Relaxed point defects in Sr2Sc2O5 (C2/m)

Each is one defect in a periodic cell, named by the atoms that it adds and removes. Nearby atoms may have rearranged, and its site needn't be the most stable one. Unless it was free, the lattice is the bulk crystal's, which may come from another functional.

One O vacancy (O39Sc16Sr16), loosely relaxed in r2SCAN:
71
Lattice="2.4216 8.2987 -5.5996 2.4216 -8.2987 -5.5996 -9.0639 0 -5.4594" pbc="T T T"
Sr -1.363 0 -12.852
Sc -4.676 -4.136 -11.859
Sc -4.677 4.135 -11.857
Sc -4.715 0 -11.781
O -4.608 -6.215 -11.524
O -4.624 -2.062 -11.474
O 1.144 0 -11.522
O -4.624 2.061 -11.47
O -4.608 6.214 -11.522
O -0.891 -2.08 -11.141
O -0.892 2.08 -11.146
O -6.628 -4.159 -11.044
O -6.629 4.158 -11.042
O -2.904 0 -10.768
O -2.926 -4.144 -10.721
O -2.927 4.144 -10.718
Sc -2.865 -6.222 -10.38
Sc -2.856 -2.073 -10.371
Sc -2.855 2.072 -10.369
Sc -2.864 6.222 -10.379
Sc 2.901 -0.001 -10.31
Sr -6.084 -6.177 -9.397
Sr -0.342 -4.165 -9.401
Sr -0.409 0.001 -9.398
Sr -0.342 4.165 -9.401
Sr -6.085 6.179 -9.395
Sr -6.088 -2.079 -9.328
Sr -6.09 2.077 -9.326
O 1.854 -0.001 -8.653
O -3.717 -6.241 -8.615
O 2.061 -4.171 -8.638
O -3.676 -2.069 -8.592
O -3.677 2.069 -8.591
O 2.06 4.171 -8.639
O -3.716 6.241 -8.615
O -0.541 -6.231 -8.053
O -0.551 -2.101 -8.08
O -0.554 2.102 -8.081
O -0.542 6.231 -8.055
O -6.246 -4.159 -8.016
O -6.268 -0.002 -8.02
O -6.244 4.159 -8.018
Sr 1.871 2.064 -7.352
Sr 1.862 -6.24 -7.313
Sr -3.853 -4.164 -7.261
Sr 1.873 -2.064 -7.35
Sr -3.866 -0.001 -7.257
Sr -3.853 4.164 -7.26
Sr 1.86 6.239 -7.314
Sc -1.334 -6.235 -6.263
Sc -1.356 -2.081 -6.303
Sc -1.357 2.081 -6.304
Sc -1.335 6.236 -6.265
Sc -7.097 0 -6.248
O -1.297 0 -5.958
O -1.285 -4.152 -5.933
O -1.286 4.152 -5.934
O 2.415 0 -5.607
O -3.321 -2.081 -5.531
O -3.321 2.081 -5.529
O -9.035 0 -5.447
O 0.404 -2.071 -5.179
O 0.403 2.07 -5.181
O 0.418 -6.225 -5.135
O -5.34 0 -5.125
O 0.417 6.224 -5.137
Sc 0.463 -4.138 -4.812
Sc 0.454 0 -4.823
Sc 0.462 4.137 -4.812
Sr -2.776 0 -3.805
O -0.385 0 -3.056

One O vacancy (O39Sc16Sr16, charge +1, atomic moments summing to 0.3 μB), relaxed in r2SCAN:
71
Lattice="2.4216 8.2987 -5.5996 2.4216 -8.2987 -5.5996 -9.0639 0 -5.4594" pbc="T T T"
O -4.231 0 -16.577
Sr -1.286 0.001 -12.934
Sc -4.819 -0.001 -12.03
Sc -4.724 -4.186 -11.932
Sc -4.724 4.185 -11.931
O -4.669 -2.072 -11.686
O -4.67 2.07 -11.683
O -4.679 -6.238 -11.52
O -4.679 6.237 -11.519
O 1.084 0 -11.224
O -0.927 -2.101 -11.132
O -0.929 2.101 -11.135
O -6.647 -0.001 -11.025
O -2.944 -0.001 -10.938
O -2.985 -4.153 -10.813
O -2.985 4.152 -10.811
O 2.825 -2.077 -10.636
O 2.825 2.076 -10.633
Sc -2.923 -2.068 -10.536
Sc -2.923 2.067 -10.535
Sc -2.91 -6.215 -10.405
Sc -2.91 6.215 -10.403
Sc 2.97 -0.001 -10.323
Sr -6.121 -6.153 -9.358
Sr -0.393 -4.165 -9.354
Sr -6.053 -2.03 -9.392
Sr -0.653 -0.001 -9.419
Sr -6.053 2.028 -9.392
Sr -0.393 4.165 -9.353
Sr -6.121 6.152 -9.358
O -3.608 -2.024 -8.7
O -3.607 2.022 -8.698
O -3.745 -6.197 -8.639
O 2.011 -4.193 -8.604
O 2.01 4.193 -8.603
O -3.746 6.198 -8.638
O 3.089 -0.001 -8.345
O -6.283 -4.082 -8.087
O -6.282 4.08 -8.088
O -0.607 -6.296 -7.967
O -0.449 -2.028 -8.036
O -6.241 -0.001 -8.015
O -0.449 2.026 -8.037
O -0.608 6.296 -7.968
Sr 1.811 -6.236 -7.283
Sr -3.867 -4.114 -7.306
Sr 1.887 -2.122 -7.303
Sr -3.873 -0.002 -7.258
Sr 1.887 2.121 -7.305
Sr -3.867 4.113 -7.307
Sr 1.812 6.235 -7.284
Sc -1.335 -2.071 -6.278
Sc -7.12 -0.001 -6.273
Sc -1.335 2.07 -6.28
Sc -1.358 -6.235 -6.16
Sc -1.358 6.235 -6.161
O -1.28 -4.146 -5.9
O -1.304 -0.001 -5.914
O -1.28 4.145 -5.903
O 2.401 -4.143 -5.616
O 2.401 4.142 -5.616
O -3.335 -2.085 -5.536
O -3.334 2.085 -5.535
O 0.407 -2.064 -5.14
O -5.377 0 -5.13
O 0.407 2.063 -5.141
Sc 0.461 -4.12 -4.758
Sc 0.451 0 -4.775
Sc 0.46 4.119 -4.759
Sr -2.792 0 -3.81
O -0.377 0 -3

One O vacancy (O39Sc16Sr16, charge +2), relaxed in r2SCAN:
71
Lattice="2.4216 8.2987 -5.5996 2.4216 -8.2987 -5.5996 -9.0639 0 -5.4594" pbc="T T T"
Sr -1.123 0 -12.896
Sc -4.719 -4.198 -11.928
Sc -4.867 0 -11.943
Sc -4.72 4.198 -11.927
O -4.677 -2.079 -11.687
O -4.677 2.079 -11.687
Sc 1.076 2.073 -11.704
O -4.681 -6.24 -11.526
O -4.681 6.24 -11.525
O 1.082 0 -11.154
O 4.831 0 -11.168
O -0.917 -2.114 -11.134
O -2.913 -0.001 -11.124
O -0.918 2.113 -11.136
O -2.993 -4.157 -10.789
O -2.994 4.157 -10.788
Sc -2.914 -2.07 -10.57
O 2.839 -2.079 -10.587
Sc -2.914 2.069 -10.571
O 2.84 2.079 -10.587
Sc -2.929 -6.228 -10.389
Sc -2.929 6.227 -10.388
Sc 3.023 0 -10.328
Sr -6.158 -6.109 -9.384
Sr -0.412 -4.176 -9.353
Sr -6.048 -2.041 -9.379
Sr -0.712 -0.001 -9.376
Sr -6.049 2.04 -9.38
Sr -0.413 4.176 -9.353
Sr -6.16 6.109 -9.384
O -3.577 -1.972 -8.732
O -3.576 1.972 -8.732
O -3.84 -6.264 -8.641
O 1.997 -4.218 -8.589
O 1.997 4.218 -8.589
O -3.842 6.264 -8.64
O 3.572 0 -8.395
O -6.267 -4.075 -8.079
O -6.266 4.074 -8.079
O -0.423 -2.03 -8.027
O -6.264 0 -8.043
O -0.422 2.029 -8.028
O -0.686 -6.321 -7.944
O -0.686 6.321 -7.945
Sr 1.789 -6.255 -7.289
Sr -3.853 -4.117 -7.318
Sr 1.899 -2.176 -7.287
Sr 1.899 2.175 -7.287
Sr -3.852 4.115 -7.318
Sr 1.789 6.254 -7.289
Sr -3.877 0 -7.24
Sc -1.333 -2.068 -6.278
Sc -7.122 0 -6.291
Sc -1.333 2.068 -6.28
Sc -1.346 6.225 -6.104
O -1.267 -4.14 -5.882
O -1.301 -0.001 -5.917
O -1.266 4.139 -5.884
O 2.399 -4.15 -5.606
O 2.405 0 -5.606
O 2.399 4.15 -5.606
O -3.343 -2.088 -5.539
O -3.342 2.088 -5.537
O 0.418 -2.058 -5.138
O -5.38 0 -5.141
O 0.418 2.058 -5.139
Sc 0.442 0 -4.769
Sc 0.456 -4.099 -4.738
Sc 0.455 4.098 -4.738
Sr -2.804 0 -3.829
O -0.417 0 -3.016

One O vacancy (O39Sc16Sr16, charge -2), loosely relaxed in r2SCAN:
71
Lattice="2.4216 8.2987 -5.5996 2.4216 -8.2987 -5.5996 -9.0639 0 -5.4594" pbc="T T T"
O -3.941 0.002 -13.602
Sr -1.454 0 -12.969
Sc -4.642 -4.187 -11.808
Sc -4.678 0.002 -11.806
Sc -4.639 4.192 -11.805
O -4.659 -6.262 -11.586
O -4.665 6.268 -11.59
O -4.637 -2.079 -11.466
O 1.131 0.003 -11.515
O -4.641 2.081 -11.469
O 4.771 0.007 -11.181
O -0.895 -2.061 -11.15
O -0.893 2.065 -11.142
O -2.878 -4.176 -10.704
O -2.919 0.001 -10.697
O -2.875 4.181 -10.694
Sc -2.86 -2.093 -10.382
Sc 2.856 0.003 -10.392
Sc -2.863 2.099 -10.383
Sc -2.901 -6.382 -10.319
Sc -2.904 6.386 -10.319
Sr -6.098 -6.256 -9.371
Sr -0.405 -4.158 -9.427
Sr -0.372 0.007 -9.439
Sr -0.408 4.16 -9.43
Sr -6.101 6.262 -9.376
Sr -6.074 -2.092 -9.311
Sr -6.076 2.094 -9.311
O 2.001 -4.126 -8.659
O 2.007 4.129 -8.661
O -3.778 -6.154 -8.581
O -3.675 -2.098 -8.604
O 1.988 0.004 -8.621
O -3.678 2.101 -8.605
O -3.789 6.157 -8.585
O -0.444 -6.189 -8.069
O -0.551 -2.066 -8.076
O -6.109 0.001 -8.059
O -0.549 2.074 -8.069
O -0.445 6.19 -8.067
O -6.274 -4.16 -7.998
O -6.286 4.167 -8.004
Sr 1.875 -6.167 -7.283
Sr 1.866 -2.078 -7.318
Sr -3.832 0.003 -7.275
Sr 1.869 2.084 -7.315
Sr -3.879 4.135 -7.251
Sr 1.879 6.166 -7.281
Sr -3.877 -4.13 -7.247
Sc -7.251 0.002 -6.427
Sc -1.367 -6.241 -6.338
Sc -1.358 -2.062 -6.289
Sc -1.357 2.067 -6.284
Sc -1.365 6.243 -6.336
O -1.318 -4.142 -5.963
O -1.319 4.145 -5.957
O -1.225 0.002 -5.904
O 2.413 -4.168 -5.595
O -3.319 -2.004 -5.556
O 2.418 0 -5.597
O -3.32 2.006 -5.552
O 2.411 4.169 -5.6
O 0.374 -6.22 -5.153
O 0.408 -2.078 -5.155
O 0.41 2.079 -5.148
O 0.377 6.225 -5.145
Sc 0.434 -4.158 -4.817
Sc 0.517 0.001 -4.789
Sc 0.436 4.161 -4.812
Sr -2.677 -0.002 -3.76
O -0.06 -0.001 -2.904

One O vacancy (O39Sc16Sr16, charge -1, atomic moments summing to 0.5 μB), relaxed in r2SCAN:
71
Lattice="2.4216 8.2987 -5.5996 2.4216 -8.2987 -5.5996 -9.0639 0 -5.4594" pbc="T T T"
O -3.896 -0.001 -13.61
Sr -1.438 -0.002 -12.942
Sc -4.655 -4.19 -11.816
Sc -4.666 0.001 -11.827
Sc -4.654 4.192 -11.82
O 1.126 0.002 -11.55
O -4.639 -6.263 -11.533
O -4.624 -2.085 -11.487
O -4.624 2.087 -11.492
O -4.642 6.265 -11.541
O 4.782 0.002 -11.175
O -0.891 -2.078 -11.132
O -0.89 2.081 -11.127
O -2.897 -4.177 -10.718
O -2.918 0.001 -10.705
O -2.898 4.18 -10.722
Sc -2.861 -2.089 -10.385
Sc 2.856 0.002 -10.407
Sc -2.861 2.093 -10.388
Sc -2.871 -6.346 -10.314
Sc -2.872 6.349 -10.319
Sr -6.094 -6.24 -9.351
Sr -0.383 -4.146 -9.407
Sr -0.365 0.004 -9.422
Sr -0.383 4.149 -9.407
Sr -6.095 6.241 -9.353
Sr -6.069 -2.086 -9.335
Sr -6.069 2.092 -9.337
O 2.017 -4.134 -8.653
O 2.022 4.137 -8.653
O -3.773 -6.168 -8.578
O -3.672 -2.095 -8.61
O 2.011 0.003 -8.639
O -3.672 2.101 -8.612
O -3.776 6.168 -8.584
O -0.48 -6.188 -8.058
O -0.534 -2.064 -8.062
O -6.168 0.004 -8.075
O -0.533 2.069 -8.059
O -0.477 6.189 -8.055
O -6.295 -4.143 -8.012
O -6.3 4.146 -8.009
Sr 1.869 -6.179 -7.294
Sr -3.886 -4.126 -7.258
Sr 1.87 -2.074 -7.318
Sr -3.838 0.004 -7.306
Sr 1.87 2.077 -7.316
Sr -3.888 4.13 -7.257
Sr 1.871 6.181 -7.292
Sc -7.22 0.002 -6.399
Sc -1.361 -6.223 -6.313
Sc -1.348 -2.058 -6.285
Sc -1.348 2.062 -6.282
Sc -1.36 6.226 -6.311
O -1.313 -4.135 -5.94
O -1.231 0.002 -5.91
O -1.313 4.138 -5.938
O 2.417 -4.165 -5.6
O 2.428 0.001 -5.618
O 2.417 4.167 -5.599
O -3.321 -1.992 -5.544
O -3.323 1.995 -5.545
O 0.374 -6.217 -5.16
O 0.375 6.22 -5.157
O 0.413 -2.077 -5.149
O 0.413 2.08 -5.146
Sc 0.448 -4.151 -4.809
Sc 0.515 0.001 -4.789
Sc 0.448 4.154 -4.807
Sr -2.68 -0.001 -3.752
O -0.195 0.001 -2.956
